Relaxed crystal structures

RbAu(IO3)4 (C2), relaxed in PBE:
{"group": "C2", "cell": {"a": 14.01, "b": 5.98, "c": 8.366, "beta": 107.94}, "sites": [["Rb", "2a", 0, 0, 0], ["Au", "2b", 0, 0.2029, 0.5], ["I", "4c", 0.148, 0.4956, 0.3409], ["I", "4c", 0.1821, 0.4292, 0.8364], ["O", "4c", 0.026, 0.5834, 0.2071], ["O", "4c", 0.1007, 0.1806, 0.728], ["O", "4c", 0.1114, 0.1998, 0.3943], ["O", "4c", 0.1545, 0.6335, 0.5384], ["O", "4c", 0.1964, 0.309, 0.0434], ["O", "4c", 0.2006, 0.8353, 0.191]]}

RbIO4 (I41/a), relaxed in PBE:
{"group": "I4_1/a", "origin": 2, "cell": {"a": 6.07, "c": 13.496}, "sites": [["I", "4a", 0, 0.25, 0.125], ["Rb", "4b", 0, 0.25, 0.625], ["O", "16f", 0.1182, 0.0358, 0.2]]}

RbSnIO6 (P312), relaxed in PBE:
{"group": "P312", "cell": {"a": 5.381, "c": 6.433}, "sites": [["Rb", "1a", 0, 0, 0], ["Sn", "1d", "1/3", "2/3", 0.5], ["I", "1f", "2/3", "1/3", 0.5], ["O", "6l", 0.3956, 0.0249, 0.3266]]}

Rb2NaIO5 (I4mm), relaxed in PBE:
{"group": "I4mm", "cell": {"a": 6.096, "c": 9.124}, "sites": [["I", "2a", 0, 0, 0], ["Na", "2a", 0, 0, 0.4452], ["Rb", "4b", 0, 0.5, 0.2342], ["O", "2a", 0, 0, 0.2003], ["O", "8c", 0.2138, 0.2138, 0.9601]]}

KBa2IO6 (P21/c), relaxed in PBE:
{"group": "P2_1/n", "cell": {"a": 6.182, "b": 6.29, "c": 8.774, "beta": 89.51}, "sites": [["I", "2a", 0, 0, 0], ["K", "2d", 0, 0, 0.5], ["Ba", "4e", 0.509, 0.9633, 0.2492], ["O", "4e", 0.0816, 0.0339, 0.2088], ["O", "4e", 0.7535, 0.1779, 0.0362], ["O", "4e", 0.1704, 0.2449, 0.9471]]}

RbCa2IO6 (P-31m), relaxed in PBE:
{"group": "P-31m", "cell": {"a": 5.833, "c": 7.181}, "sites": [["Rb", "1a", 0, 0, 0], ["Ca", "2d", "1/3", "2/3", 0.5], ["I", "1b", 0, 0, 0.5], ["O", "6k", 0.2744, 0, 0.3516]]}

KCa2IO6 (P-31m), relaxed in PBE:
{"group": "P-31m", "cell": {"a": 5.83, "c": 6.85}, "sites": [["K", "1a", 0, 0, 0], ["Ca", "2d", "1/3", "2/3", 0.5], ["I", "1b", 0, 0, 0.5], ["O", "6k", 0.274, 0, 0.3441]]}

RbMg2IO6 (P-31m), relaxed in PBE:
{"group": "P-31m", "cell": {"a": 5.321, "c": 7.156}, "sites": [["Rb", "1a", 0, 0, 0], ["Mg", "2d", "1/3", "2/3", 0.5], ["I", "1b", 0, 0, 0.5], ["O", "6k", 0.3023, 0, 0.3544]]}

RbBa2IO6 (P21/m), relaxed in PBE:
{"group": "P2_1/m", "cell": {"a": 6.312, "b": 6.244, "c": 8.954, "beta": 91.04}, "sites": [["Rb", "2e", 0.2319, 0.25, 0.0048], ["Ba", "2e", 0.2429, 0.25, 0.4993], ["Ba", "2e", 0.7382, 0.25, 0.2287], ["I", "2e", 0.7545, 0.25, 0.7298], ["O", "2e", 0.7152, 0.25, 0.9399], ["O", "2e", 0.7983, 0.25, 0.5168], ["O", "4f", 0.0324, 0.5321, 0.2536], ["O", "4f", 0.4586, 0.5335, 0.2999]]}

CsBa2IO6 (P4/nmm), relaxed in PBE:
{"group": "P4/nmm", "origin": 2, "cell": {"a": 6.314, "c": 9.023}, "sites": [["Cs", "2a", 0.75, 0.25, 0], ["Ba", "2b", 0.75, 0.25, 0.5], ["Ba", "2c", 0.25, 0.25, 0.2297], ["I", "2c", 0.25, 0.25, 0.7253], ["O", "2c", 0.25, 0.25, 0.9364], ["O", "2c", 0.25, 0.25, 0.5122], ["O", "8j", 0.4651, 0.4651, 0.7184]]}
